Relaxed structures from a DFT study of an ordered monolayer of the aminosilane C8H21NSi (O-H* + R-SiMe2(NMe2) → O-SiMe2R* + HNMe2, R = butyl) on hydroxylated α-Al2O3(0001), with 15.3 bridging OH per nm²

They can include metastable forms, forms that only their symmetry keeps from distorting, and reference structures, such as a clean host or a free molecule. Many lattices were held, and may come from another functional. Learned potentials proposed many of the starting structures, and made any amorphous part.

A free molecule (8 C, 21 H, 1 N and 1 Si atoms), relaxed in rev-vdW-DF2:
31
pbc="F F F"
C -1.113 -1.179 -2.668
N -0.856 -0.273 -1.562
C -1.96 0.644 -1.337
Si 0.765 0.175 -1.097
C 1.491 1.537 -2.185
C 1.862 -1.347 -1.221
C 0.704 0.803 0.681
C 0.028 -0.144 1.68
C -0.064 0.423 3.098
C -0.764 -0.523 4.073
H -0.286 -1.893 -2.789
H -1.251 -0.647 -3.635
H -2.035 -1.763 -2.485
H -2.886 0.088 -1.089
H -2.182 1.273 -2.227
H -1.744 1.318 -0.495
H 1.551 1.218 -3.238
H 0.873 2.45 -2.148
H 2.508 1.812 -1.863
H 2.846 -1.13 -0.774
H 2.041 -1.651 -2.264
H 1.431 -2.207 -0.685
H 0.203 1.79 0.703
H 1.746 1.004 0.998
H -0.988 -0.394 1.324
H 0.575 -1.105 1.712
H 0.953 0.655 3.464
H -0.602 1.388 3.063
H -0.226 -1.482 4.151
H -1.79 -0.746 3.734
H -0.83 -0.093 5.083

A free molecule (8 C, 21 H, 1 N and 1 Si atoms), relaxed in rev-vdW-DF2:
31
pbc="F F F"
C -1.069 1.208 2.902
N -0.373 0.001 2.483
C -1.082 -1.201 2.894
Si 0.55 -0.001 0.999
C 1.632 -1.539 0.97
C 1.631 1.537 0.965
C -0.577 -0.003 -0.523
C 0.138 -0.004 -1.882
C -0.818 -0.002 -3.078
C -0.094 0.001 -4.424
H -0.49 2.104 2.639
H -1.207 1.209 4
H -2.08 1.305 2.446
H -0.518 -2.102 2.616
H -2.098 -1.279 2.446
H -1.211 -1.214 3.993
H 1.048 -2.466 0.858
H 2.228 -1.62 1.893
H 2.333 -1.491 0.122
H 2.23 1.621 1.885
H 2.329 1.487 0.113
H 1.046 2.463 0.852
H -1.244 -0.885 -0.457
H -1.244 0.879 -0.459
H 0.802 0.878 -1.958
H 0.799 -0.888 -1.958
H -1.479 0.881 -3.007
H -1.48 -0.884 -3.01
H 0.548 -0.889 -4.53
H -0.802 0.005 -5.268
H 0.551 0.889 -4.524

A free molecule (8 C, 21 H, 1 N and 1 Si atoms), relaxed in rev-vdW-DF2:
31
pbc="F F F"
C 0.164 0.469 -3.631
N -0.501 0.416 -2.338
C -1.903 0.051 -2.474
Si 0.399 -0.068 -0.919
C 2.016 0.89 -0.888
C 0.791 -1.916 -0.92
C -0.629 0.339 0.611
C 0.081 0.033 1.939
C -0.77 0.342 3.174
C -0.054 0.016 4.484
H -0.346 1.192 -4.295
H 0.164 -0.512 -4.156
H 1.207 0.797 -3.521
H -2.045 -0.961 -2.916
H -2.424 0.769 -3.134
H -2.41 0.07 -1.499
H 2.566 0.671 0.042
H 2.68 0.623 -1.724
H 1.838 1.977 -0.926
H -0.132 -2.52 -0.912
H 1.366 -2.2 -1.817
H 1.387 -2.208 -0.041
H -1.579 -0.226 0.577
H -0.909 1.409 0.572
H 1.023 0.609 2.005
H 0.375 -1.033 1.97
H -1.055 1.409 3.157
H -1.714 -0.228 3.111
H 0.214 -1.052 4.532
H 0.879 0.596 4.579
H -0.68 0.245 5.36

A free molecule (8 C, 21 H, 1 N and 1 Si atoms), relaxed in rev-vdW-DF2:
31
pbc="F F F"
C 1.973 1.148 1.397
N 1.086 0.022 1.624
C 1.798 -1.244 1.632
Si -0.628 0.049 1.31
C -1.23 1.825 1.428
C -1.508 -1.007 2.593
C -1.024 -0.647 -0.404
C -0.278 0.054 -1.547
C -0.544 -0.555 -2.926
C 0.21 0.156 -4.048
H 2.739 1.21 2.195
H 1.416 2.094 1.397
H 2.516 1.073 0.43
H 2.558 -1.269 2.436
H 1.107 -2.082 1.806
H 2.327 -1.437 0.673
H -0.847 2.459 0.614
H -2.33 1.842 1.367
H -0.944 2.287 2.386
H -2.594 -1.016 2.406
H -1.169 -2.055 2.579
H -1.341 -0.615 3.608
H -2.116 -0.601 -0.578
H -0.77 -1.726 -0.407
H 0.811 0.027 -1.35
H -0.551 1.126 -1.574
H -0.263 -1.624 -2.904
H -1.63 -0.529 -3.128
H -0.083 1.217 -4.11
H 1.298 0.123 -3.876
H 0.012 -0.303 -5.029

A slab (21 Al, 12 C, 37 H, 36 O and 2 Si atoms), relaxed in rev-vdW-DF2 with the first 15 atoms held:
108
Lattice="2.6948 7.7793 0 -5.3896 6.2234 0 0 0 36" pbc="T T F"
Al -0.897 4.668 1
Al -5.389 6.224 1
Al -1.796 9.335 1
O -0.621 3.009 1.137
O -2.472 5.258 1.137
O 0.401 5.737 1.137
O -4.091 7.293 1.137
O -1.519 7.677 1.137
O 1.121 8.369 1.137
O -3.37 9.925 1.137
O -0.498 10.404 1.137
O -2.417 12.344 1.137
Al 0.899 2.594 2.002
Al -3.592 4.149 2.002
Al 0.001 7.261 2.002
Al -1.796 2.075 2.301
Al -2.693 6.743 2.303
Al -3.591 11.409 2.299
O -0.217 1.623 3.286
O -2.197 3.671 3.305
O 0.625 4.047 3.301
O -3.873 5.598 3.302
O -1.116 6.285 3.301
O 1.396 6.774 3.295
O -3.09 8.339 3.304
O -0.285 8.711 3.301
O -2.014 10.955 3.294
Al -0.891 4.661 4.184
Al 2.689 7.78 4.167
Al -1.793 9.339 4.189
Al -0.008 7.256 4.641
Al -4.486 8.821 4.64
Al -0.9 11.929 4.643
O -0.621 3.232 5.481
O -2.276 5.165 5.53
O 0.2 5.632 5.523
O -4.279 7.178 5.476
O -1.528 7.869 5.52
O 1.312 8.258 5.476
O -3.17 9.822 5.531
O -0.703 10.298 5.505
O -2.425 12.533 5.506
Al 1.789 5.177 6.448
Al -2.72 6.737 6.447
Al 0.902 9.846 6.419
Al -0.91 4.696 6.787
Al -5.384 6.236 6.75
Al -1.787 9.334 6.8
H 0.362 2.181 7.644
O -2.092 3.557 7.568
O 0.627 4.172 7.599
H -3.62 4.821 7.638
O -3.858 5.777 7.629
O 1.508 6.683 7.58
O -2.965 8.187 7.609
O -0.24 8.9 7.63
O -0.392 1.546 7.654
H -0.014 7.943 7.66
O -1.288 6.129 7.912
O -2.223 10.791 7.864
H -1.897 3.197 8.448
H 0.742 4.338 8.547
H 1.715 6.54 8.518
H -2.956 7.947 8.548
Si -2.116 10.823 9.53
Si -1.247 6.187 9.581
H -2.426 13.332 9.703
H 0.706 7.827 9.836
H 0.272 9.968 9.823
H -0.607 3.678 9.889
H -2.635 3.951 9.974
H -3.72 6.903 10.006
H -4.065 9.262 10.117
H -0.815 8.5 10.22
C -0.381 10.763 10.197
C -2.76 12.433 10.234
H 1.545 6.224 10.321
C -0.524 4.643 10.402
C -0.232 7.592 10.354
H -2.508 8.571 10.411
C -2.89 6.377 10.492
C -3.064 9.501 10.503
H 0.527 4.797 10.643
H -3.264 5.396 10.776
H -0.425 10.687 11.296
H -2.39 12.519 11.268
H -1.035 4.524 11.372
H -2.662 6.892 11.436
H 1.929 8.394 11.837
C 0.014 7.385 11.866
C -3.134 9.849 12.009
H 0.358 6.356 12.074
H -3.459 10.894 12.154
H 0.326 2.727 12.379
H -0.938 7.483 12.422
H -2.116 9.802 12.442
C 1.042 8.335 12.494
H 0.635 9.36 12.548
H -3.713 7.933 12.878
C -4.068 8.978 12.855
H 1.918 6.866 13.846
C 1.46 7.87 13.889
H -0.504 0.772 14.348
H 0.803 4.322 14.279
C -4.186 9.518 14.281
H 0.59 7.805 14.564
H -3.201 9.55 14.776
H 0.538 2.679 14.904

A slab (21 Al, 12 C, 37 H, 36 O and 2 Si atoms), relaxed in rev-vdW-DF2 with the first 15 atoms held:
108
Lattice="2.6948 7.7793 0 -5.3896 6.2234 0 0 0 36" pbc="T T F"
Al -0.897 4.668 1
Al -5.389 6.224 1
Al -1.796 9.335 1
O -0.621 3.009 1.137
O -2.472 5.258 1.137
O 0.401 5.737 1.137
O -4.091 7.293 1.137
O -1.519 7.677 1.137
O 1.121 8.369 1.137
O -3.37 9.925 1.137
O -0.498 10.404 1.137
O -2.417 12.344 1.137
Al 0.899 2.594 2.002
Al -3.592 4.149 2.002
Al 0.001 7.261 2.002
Al -1.795 2.077 2.299
Al 1.798 5.189 2.3
Al -2.695 6.741 2.299
O -0.224 1.624 3.309
O -2.191 3.672 3.291
O 0.616 4.045 3.299
O -3.881 5.596 3.311
O -1.113 6.292 3.294
O 1.406 6.787 3.304
O -3.091 8.33 3.28
O -0.272 8.715 3.298
O -2.014 10.961 3.308
Al 0 0.007 4.212
Al -0.899 4.674 4.177
Al -1.791 9.324 4.168
Al 0.887 2.576 4.629
Al -3.59 4.152 4.644
Al 0.012 7.273 4.64
O -0.626 3.248 5.512
O -2.281 5.147 5.5
O 0.233 5.646 5.494
O -4.274 7.179 5.494
O -1.514 7.897 5.483
O -3.166 9.773 5.459
O -0.656 10.312 5.506
O -2.452 12.575 5.544
O 1.305 8.248 5.558
Al -3.569 11.328 6.323
Al -2.692 6.754 6.41
Al -1.768 2.113 6.488
Al -0.924 4.678 6.786
Al -1.756 9.345 6.77
Al 2.652 7.786 6.863
O 0.686 4.309 7.538
O -0.341 1.608 7.642
H 0.439 2.208 7.629
O -3.835 5.754 7.586
O -1.296 6.234 7.642
O -0.226 8.991 7.649
O -2.209 10.928 7.569
H -1.477 11.586 7.605
H -0.447 6.718 7.676
O -2.928 8.251 7.66
O -1.971 3.589 7.818
H 0.257 8.201 7.987
O 1.507 6.942 8.117
H 0.942 4.388 8.468
H -3.63 5.892 8.525
H -2.573 7.967 8.523
Si -1.899 3.501 9.501
H 0.54 2.75 9.695
H -2.068 5.962 9.721
H -3.158 10.478 9.732
Si 1.666 6.778 9.79
H -1.123 9.75 9.809
H 0.235 4.469 10.069
H -4.487 6.879 10.054
C -0.154 3.454 10.162
C -2.525 5.103 10.22
H -3.608 5.174 10.161
H 0.382 9.013 10.201
H -0.813 7.349 10.306
C -2.976 11.377 10.323
H -1.898 11.498 10.317
C -0.19 9.927 10.357
C 0.038 0.321 10.647
H -0.58 1.218 10.72
C 0.052 6.881 10.788
H -0.253 5.894 11.149
H -0.164 3.253 11.243
H -2.273 5.152 11.291
H -3.293 11.182 11.362
H 0.281 7.478 11.686
C -0.516 10.078 11.863
H -3.084 7.346 11.974
H -1.2 10.925 12.02
H -4.411 5.186 12.1
C -4.896 6.175 12.072
H -1.104 9.186 12.163
H -1.3 1.7 12.729
H -1.581 3.443 12.739
C -3.926 7.197 12.676
H 2.306 7.633 12.735
H -4.422 8.18 12.763
C -2.077 2.465 12.878
H -2.844 5.807 13.964
C -3.389 6.764 14.039
C 0.093 10.157 14.312
H -2.698 7.511 14.46
H -0.362 9.171 14.504
H -0.681 10.92 14.497
H -4.209 6.62 14.762
H -1.799 2.529 15.05

A slab (21 Al, 12 C, 37 H, 36 O and 2 Si atoms), relaxed in rev-vdW-DF2 with the first 15 atoms held:
108
Lattice="2.6948 7.7793 0 -5.3896 6.2234 0 0 0 36" pbc="T T F"
Al -0.897 4.668 1
Al -5.389 6.224 1
Al -1.796 9.335 1
O -0.621 3.009 1.137
O -2.472 5.258 1.137
O 0.401 5.737 1.137
O -4.091 7.293 1.137
O -1.519 7.677 1.137
O 1.121 8.369 1.137
O -3.37 9.925 1.137
O -0.498 10.404 1.137
O -2.417 12.344 1.137
Al 0.899 2.594 2.002
Al -3.592 4.149 2.002
Al 0.001 7.261 2.002
Al -1.794 2.073 2.299
Al -2.695 6.742 2.301
Al -3.592 11.411 2.302
O -0.217 1.618 3.299
O -2.195 3.662 3.294
O 0.616 4.043 3.295
O -3.877 5.601 3.301
O -1.114 6.291 3.287
O 1.4 6.787 3.307
O -3.096 8.336 3.304
O -0.275 8.714 3.305
O -2.014 10.954 3.295
Al -0.902 4.669 4.159
Al -5.384 6.225 4.195
Al -1.793 9.331 4.182
Al 0.001 7.265 4.646
Al -4.49 8.812 4.642
Al -0.905 11.928 4.638
O -0.618 3.202 5.505
O -2.279 5.147 5.477
O 0.223 5.62 5.481
O -4.3 7.189 5.524
O -1.524 7.891 5.49
O 1.323 8.27 5.544
O -3.184 9.839 5.508
O -0.706 10.298 5.514
O -2.429 12.542 5.507
Al 1.791 5.181 6.437
Al 0.877 9.854 6.428
Al -2.695 6.729 6.48
Al -0.897 4.681 6.728
Al -5.382 6.232 6.811
Al -1.831 9.33 6.777
O -2.053 3.553 7.561
O 0.622 4.182 7.615
H -3.642 4.765 7.579
O -3.842 5.726 7.617
O 1.527 6.638 7.632
O -2.974 8.197 7.607
H -3.889 8.555 7.64
O -0.27 8.864 7.577
O -1.284 6.194 7.663
H -0.531 6.829 7.661
O -2.239 10.803 7.842
O -0.36 1.441 7.953
H -1.883 3.408 8.504
H 0.666 4.506 8.531
H -0.096 8.894 8.529
H 1.764 6.426 8.55
Si -2.111 10.74 9.508
Si -0.305 1.411 9.629
H -2.97 4.696 9.559
H -1.654 8.215 9.644
H -3.334 6.754 9.782
H 0.444 7.493 9.844
H -0.738 3.954 9.999
H -2.445 3.069 10.076
C -3.257 3.792 10.104
H -3.212 8.72 10.157
C -2.167 9.009 10.19
H 0.917 5.314 10.369
C -4.223 6.772 10.419
C 0.862 8.361 10.369
C -0.273 3.106 10.525
H 2.185 6.497 10.461
H 0.049 9.071 10.516
H 0.784 3.368 10.597
C -3.398 11.653 10.577
H -4.453 5.744 10.687
H -3.36 4.056 11.165
H -1.858 8.99 11.248
H -3.993 7.291 11.366
H 1.129 8.029 11.383
H -1.673 5.037 11.908
H -1.772 2.47 12.01
C -0.829 3.04 11.969
C -3.129 11.294 12.067
H -2.078 10.992 12.218
H -3.712 10.396 12.337
H -0.122 2.473 12.608
C -1.099 4.407 12.612
H -0.155 4.938 12.785
H 0.963 6.607 12.907
H -2.711 13.248 12.902
C 1.972 6.191 13.074
H -2.834 3.789 13.78
C -1.859 4.283 13.932
H -2.05 5.267 14.388
C -3.302 11.93 14.52
H -1.297 3.677 14.662
H 1.353 4.911 14.729
H -2.301 11.516 14.723
H 1.912 6.523 15.236

A slab (21 Al, 9 H and 36 O atoms), relaxed in rev-vdW-DF2 with the first 15 atoms held:
66
Lattice="2.6948 7.7793 0 -5.3896 6.2234 0 0 0 36" pbc="T T F"
Al -0.897 4.668 1
Al -5.389 6.224 1
Al -1.796 9.335 1
O -0.621 3.009 1.137
O -2.472 5.258 1.137
O 0.401 5.737 1.137
O -4.091 7.293 1.137
O -1.519 7.677 1.137
O 1.121 8.369 1.137
O -3.37 9.925 1.137
O -0.498 10.404 1.137
O -2.417 12.344 1.137
Al 0.899 2.594 2.002
Al -3.592 4.149 2.002
Al 0.001 7.261 2.002
Al -1.796 2.075 2.3
Al -2.695 6.743 2.301
Al -3.591 11.41 2.3
O -0.219 1.624 3.301
O -2.195 3.669 3.298
O 0.617 4.045 3.298
O -3.875 5.6 3.3
O -1.114 6.29 3.299
O 1.401 6.78 3.299
O -3.091 8.336 3.295
O -0.28 8.714 3.301
O -2.014 10.958 3.302
Al -0.898 4.669 4.175
Al -5.388 6.225 4.186
Al -1.796 9.334 4.186
Al -3.595 4.15 4.64
Al 0.006 7.261 4.637
Al -4.49 8.816 4.639
O -0.629 3.236 5.501
O -2.287 5.149 5.509
O 0.226 5.628 5.505
O -4.27 7.183 5.495
O -1.514 7.893 5.501
O 1.309 8.251 5.514
O -3.18 9.805 5.502
O -0.686 10.301 5.513
O -2.419 12.562 5.515
Al -1.792 2.077 6.426
Al -2.683 6.754 6.443
Al -3.578 11.397 6.427
Al -0.91 4.674 6.766
Al -5.368 6.246 6.788
Al -1.802 9.319 6.797
O -0.405 1.579 7.646
O 0.633 4.211 7.612
O -2.958 8.226 7.647
H 0.377 2.178 7.693
O -2.123 3.628 7.67
O -3.835 5.875 7.692
O -1.29 6.202 7.677
H -0.435 6.678 7.685
O 1.518 6.717 7.696
O -0.245 9.017 7.686
O -2.241 10.86 7.691
H -1.377 11.318 7.742
H -3.395 5.047 7.959
H 0.172 8.236 8.084
H -1.847 3.222 8.513
H 1.907 6.431 8.545
H -2.731 7.871 8.523
H 0.828 4.357 8.55

A slab (28 Al, 12 C, 40 H, 48 O and 2 Si atoms), relaxed in rev-vdW-DF2 with the first 20 atoms held:
130
Lattice="-8.9827 3.1117 0 -2.6948 -7.7793 0 0 0 36" pbc="T T F"
Al -3.592 -3.111 1
Al -8.084 -1.556 1
Al 0.001 0 1
Al -4.49 1.556 1
O -4.269 -7.189 1.137
O -8.76 -5.633 1.137
O -5.887 -5.154 1.137
O -3.316 -4.77 1.137
O -10.379 -3.598 1.137
O -7.807 -3.214 1.137
O -5.167 -2.522 1.137
O -2.294 -2.043 1.137
O -9.658 -0.966 1.137
O -6.785 -0.487 1.137
O -4.214 -0.102 1.137
O -8.705 1.453 1.137
Al -1.796 -5.186 2.002
Al -6.287 -3.63 2.002
Al -2.694 -0.518 2.002
Al -7.185 1.038 2.002
Al -4.49 -5.705 2.298
Al -8.984 -4.149 2.301
Al -5.391 -1.037 2.301
Al -9.878 0.521 2.303
O -2.916 -6.155 3.297
O -7.404 -4.596 3.292
O -4.888 -4.103 3.294
O -2.073 -3.73 3.293
O -9.377 -2.558 3.298
O -6.571 -2.175 3.303
O -3.809 -1.491 3.301
O -1.295 -0.998 3.301
O -8.299 0.067 3.316
O -5.791 0.55 3.295
O -2.975 0.933 3.293
O -7.476 2.483 3.302
Al -2.696 -7.776 4.192
Al -3.585 -3.112 4.17
Al -8.086 -1.56 4.196
Al -4.495 1.555 4.164
Al -6.285 -3.624 4.635
Al -10.775 -2.075 4.636
Al -2.697 -0.514 4.641
Al -7.197 1.032 4.654
O -8.571 -5.737 5.47
O -6.068 -5.26 5.478
O -3.318 -4.534 5.476
O -10.572 -3.715 5.484
O -7.79 -2.989 5.523
O -4.997 -2.616 5.524
O -2.466 -2.134 5.519
O -9.464 -1.082 5.498
O -6.964 -0.608 5.545
O -4.221 0.119 5.49
O -1.391 0.471 5.518
O -8.733 1.671 5.542
Al -4.482 -5.699 6.408
Al -8.986 -4.149 6.409
Al -5.385 -1.024 6.467
Al -9.87 0.493 6.454
Al -7.204 -6.195 6.742
Al -2.724 -7.768 6.818
Al -3.609 -3.081 6.753
Al -8.082 -1.551 6.816
O -5.66 -6.685 7.586
H -2.311 -5.583 7.647
O -10.117 -5.139 7.565
O -4.764 -4.21 7.606
O -2.068 -3.554 7.598
O -9.295 -2.663 7.599
O -5.665 0.474 7.612
O -3.09 -6.19 7.654
O -7.599 -4.671 7.661
H -6.818 -4.07 7.664
O -4.005 -1.551 7.67
H -3.279 -0.88 7.665
O -8.512 -0.004 7.678
H -7.759 0.635 7.684
O -6.622 -1.964 7.895
O -1.082 -1.03 7.927
H -5.509 -6.442 8.513
H -9.87 -5.067 8.498
H -4.44 -4.49 8.479
H -1.899 -3.333 8.527
H -9.087 -2.918 8.513
H -5.408 0.238 8.518
Si -6.533 -2.075 9.565
Si -1.079 -0.942 9.593
H -6.29 -4.567 9.831
H -3.108 -2.373 9.899
H -8.874 -1.242 9.917
H -4.02 -6.251 9.967
H -4.486 -0.692 9.962
H -7.765 1.271 10.007
H -10.497 -4.726 10.148
H -4.725 -3.757 10.211
H -8.757 -2.993 10.24
H -2.925 0.729 10.219
C -5.821 -3.676 10.273
H -1.651 -3.333 10.328
H -5.942 0.293 10.339
C -1.834 0.626 10.34
C -2.11 -2.33 10.36
C -8.25 -2.015 10.396
C -5.501 -0.716 10.382
C -8.343 2.12 10.415
H -4.367 -7.193 11.431
H -6.061 -3.683 11.351
H -2.255 -2.095 11.428
H -5.397 -0.968 11.451
C -8.195 -1.787 11.918
C -8.37 2.046 11.953
H -7.764 -0.792 12.131
H -9.085 -4.896 12.209
H -10.24 -1.133 12.223
H -8.928 1.15 12.283
H -6.437 1.125 12.296
H -10.011 -2.873 12.372
H -7.507 -2.516 12.388
H -8.928 2.911 12.358
C -9.553 -1.899 12.621
C -6.981 2.035 12.601
C -9.442 -1.748 14.138
C -7.043 2.105 14.127
H -9.022 -0.765 14.408
H -10.261 -4.763 14.461
H -7.587 1.24 14.541
H -8.732 -5.668 14.575
H -8.781 -2.519 14.566
H -10.424 -1.837 14.629

A slab (28 Al, 12 C, 40 H, 48 O and 2 Si atoms), relaxed in rev-vdW-DF2 with the first 20 atoms held:
130
Lattice="8.9827 -3.1117 0 -1.7965 9.3351 0 0 0 36" pbc="T T F"
Al 4.492 -1.556 1
Al 0.001 0 1
Al 3.594 3.112 1
Al -0.897 4.668 1
O 7.409 -2.522 1.137
O 2.917 -0.966 1.137
O 5.79 -0.487 1.137
O 8.362 -0.103 1.137
O 1.299 1.069 1.137
O 3.871 1.453 1.137
O 6.511 2.146 1.137
O 2.019 3.702 1.137
O 4.892 4.181 1.137
O 7.464 4.565 1.137
O 0.401 5.737 1.137
O 2.972 6.121 1.137
Al 5.39 1.038 2.002
Al 0.899 2.593 2.002
Al 4.492 5.705 2.002
Al 0.001 7.261 2.002
Al 7.188 -1.037 2.299
Al 2.694 0.518 2.301
Al 6.29 3.633 2.303
Al 1.796 5.186 2.302
O 4.276 0.069 3.288
O 6.794 0.556 3.295
O -0.223 1.626 3.303
O 2.296 2.118 3.297
O 5.112 2.494 3.293
O 0.616 4.047 3.302
O 3.376 4.732 3.302
O 5.891 5.225 3.302
O -1.112 6.292 3.313
O 1.395 6.775 3.294
O 4.212 7.155 3.293
O -0.289 8.709 3.302
Al 8.981 -3.107 4.193
Al 3.599 3.111 4.172
Al -0.897 4.664 4.191
Al 2.694 7.777 4.165
Al 5.396 1.04 4.632
Al 0.9 2.595 4.64
Al 4.487 5.708 4.641
Al -0.007 7.258 4.651
O 3.109 -1.065 5.469
O 5.612 -0.596 5.48
O 1.105 0.956 5.487
O 3.866 1.687 5.472
O 6.707 2.029 5.494
O -0.603 3.234 5.525
O 2.188 3.606 5.527
O 4.718 4.088 5.518
O 7.437 4.781 5.538
O 0.226 5.617 5.538
O 2.968 6.344 5.493
O 5.792 6.689 5.525
Al 7.192 -1.042 6.427
Al 2.696 0.528 6.399
Al 6.294 3.602 6.452
Al 1.804 5.204 6.472
Al 4.477 -1.513 6.744
Al 3.574 3.145 6.757
Al -0.891 4.67 6.804
Al 7.153 6.217 6.815
O 6.011 -2.027 7.605
O 1.562 -0.454 7.564
O 6.887 0.443 7.611
O 2.421 2.019 7.61
H 0.403 2.15 7.635
O 5.115 2.648 7.584
O 1.526 6.712 7.609
O 8.589 -1.543 7.657
O 4.081 0.014 7.66
H 4.846 0.639 7.676
O 7.663 3.106 7.658
O 3.185 4.674 7.679
H 3.911 5.343 7.679
H -0.563 6.852 7.657
O 0.581 4.292 7.889
O 6.099 5.149 7.912
H 6.143 -1.771 8.533
H 1.812 -0.396 8.497
H 7.126 0.22 8.525
H 2.741 1.712 8.476
H 5.265 2.85 8.52
H 1.813 6.478 8.508
Si 0.651 4.233 9.565
Si 6.161 5.146 9.584
H 7.715 -1.736 9.837
H 0.9 1.752 9.776
H 7.305 2.009 9.76
H -0.503 7.325 9.815
H 4.11 3.792 10.006
H 2.709 5.546 10.056
H 2.429 2.564 10.248
H 5.542 2.747 10.16
H 1.286 6.609 10.179
H 1.276 -0.282 10.316
C 7.898 1.271 10.314
C 1.331 2.626 10.28
C 5.472 6.733 10.342
H 4.372 6.801 10.307
C -1.085 8.105 10.321
H 7.342 0.318 10.372
C 5.142 3.752 10.397
C 1.669 5.602 10.425
H 1.033 2.579 11.343
H 7.556 -2.555 11.407
H 7.985 1.618 11.357
H -1.168 7.817 11.382
C 5.114 3.833 11.937
C 1.673 5.502 11.964
H 3.461 2.463 12.245
H 5.051 1.697 12.254
H 6.139 3.954 12.334
H 2.202 4.587 12.285
H 4.559 4.733 12.259
H 0.639 5.401 12.343
H 3.349 6.832 12.317
H 1.776 7.633 12.303
C 4.499 2.593 12.597
C 2.302 6.722 12.648
C 4.521 2.662 14.124
C 2.25 6.638 14.173
H 5.552 2.756 14.503
H 3.953 3.533 14.491
H 2.793 5.752 14.541
H 1.21 6.562 14.532
H 4.078 1.76 14.576
H 2.703 7.525 14.644

A slab (28 Al, 12 C, 40 H, 48 O and 2 Si atoms), relaxed in rev-vdW-DF2 with the first 20 atoms held:
130
Lattice="-8.9827 3.1117 0 -2.6948 -7.7793 0 0 0 36" pbc="T T F"
Al -3.592 -3.111 1
Al -8.084 -1.556 1
Al 0.001 0 1
Al -4.49 1.556 1
O -4.269 -7.189 1.137
O -8.76 -5.633 1.137
O -5.887 -5.154 1.137
O -3.316 -4.77 1.137
O -10.379 -3.598 1.137
O -7.807 -3.214 1.137
O -5.167 -2.522 1.137
O -2.294 -2.043 1.137
O -9.658 -0.966 1.137
O -6.785 -0.487 1.137
O -4.214 -0.102 1.137
O -8.705 1.453 1.137
Al -1.796 -5.186 2.002
Al -6.287 -3.63 2.002
Al -2.694 -0.518 2.002
Al -7.185 1.038 2.002
Al -4.489 -5.705 2.298
Al -8.985 -4.149 2.301
Al -5.39 -1.038 2.301
Al -9.878 0.521 2.303
O -2.916 -6.155 3.295
O -7.405 -4.597 3.292
O -4.888 -4.102 3.292
O -2.072 -3.73 3.291
O -9.377 -2.557 3.296
O -6.571 -2.173 3.303
O -3.81 -1.489 3.304
O -1.293 -1 3.302
O -8.297 0.068 3.315
O -5.791 0.55 3.298
O -2.976 0.931 3.294
O -7.476 2.482 3.305
Al -2.698 -7.774 4.198
Al -3.582 -3.113 4.17
Al -8.088 -1.558 4.193
Al -4.494 1.555 4.162
Al -6.279 -3.625 4.632
Al -10.774 -2.075 4.638
Al -2.697 -0.516 4.644
Al -7.196 1.035 4.652
O -8.573 -5.736 5.483
O -6.055 -5.267 5.466
O -3.318 -4.533 5.471
O -10.57 -3.716 5.478
O -7.785 -2.986 5.511
O -5 -2.614 5.523
O -2.468 -2.135 5.52
O -9.464 -1.081 5.497
O -4.228 0.122 5.502
O -1.383 0.458 5.516
O -6.968 -0.6 5.556
O -8.722 1.657 5.556
Al -4.463 -5.712 6.402
Al -8.98 -4.132 6.409
Al -5.398 -1.023 6.469
Al -9.875 0.495 6.469
Al -7.18 -6.182 6.733
Al -3.616 -3.075 6.753
Al -8.089 -1.576 6.811
Al -8.976 3.1 6.83
O -5.656 -6.7 7.581
O -3.085 -6.206 7.639
O -7.561 -4.652 7.632
O -4.764 -4.216 7.596
H -6.765 -4.072 7.631
O -2.081 -3.555 7.596
O -9.3 -2.662 7.586
O -5.703 0.536 7.644
H -2.306 -5.598 7.652
O -10.084 -5.02 7.651
O -4.015 -1.529 7.662
H -3.28 -0.868 7.655
O -8.542 -0.059 7.706
H -7.723 0.468 7.755
O -6.604 -1.94 7.879
O -1.058 -1.062 7.913
H -6.943 1.925 7.896
H -5.474 -6.482 8.51
H -4.464 -4.487 8.48
H -1.912 -3.364 8.532
H -9.157 -3.022 8.477
H -5.405 0.272 8.534
Si -6.523 -2.079 9.556
Si -1.047 -0.989 9.59
H -6.296 -4.573 9.816
H -3.127 -2.375 9.882
H -8.885 -1.291 9.876
H -3.929 -6.292 10.006
H -10.37 -4.998 10.014
H -4.463 -0.702 9.956
H -7.876 1.027 10.105
H -4.72 -3.779 10.2
H -8.715 -3.031 10.229
H -2.866 0.731 10.169
C -5.815 -3.686 10.256
H -1.69 -3.365 10.312
C -2.128 -2.352 10.339
C -1.784 0.591 10.331
C -8.242 -2.035 10.374
C -5.479 -0.729 10.377
H -5.914 0.283 10.358
C -8.329 1.986 10.416
H -6.058 -3.685 11.333
H -2.266 -2.115 11.408
H -5.371 -0.996 11.443
H -1.678 0.517 11.426
C -8.199 -1.767 11.89
C -8.358 2.073 11.953
H -7.825 -0.745 12.077
H -9.013 -5.018 12.171
H -10.282 -1.232 12.154
H -8.819 3.028 12.266
H -9.944 -2.946 12.381
H -7.475 -2.447 12.381
H -6.505 1.02 12.369
H -9.002 1.278 12.376
C -9.552 -1.935 12.59
C -6.976 1.988 12.612
C -9.463 -1.709 14.099
C -7.038 2.155 14.13
H -9.105 -0.69 14.326
H -10.197 -4.664 14.406
H -8.73 -5.655 14.586
H -8.761 -2.418 14.567
H -10.442 -1.835 14.587
H -7.639 1.353 14.59
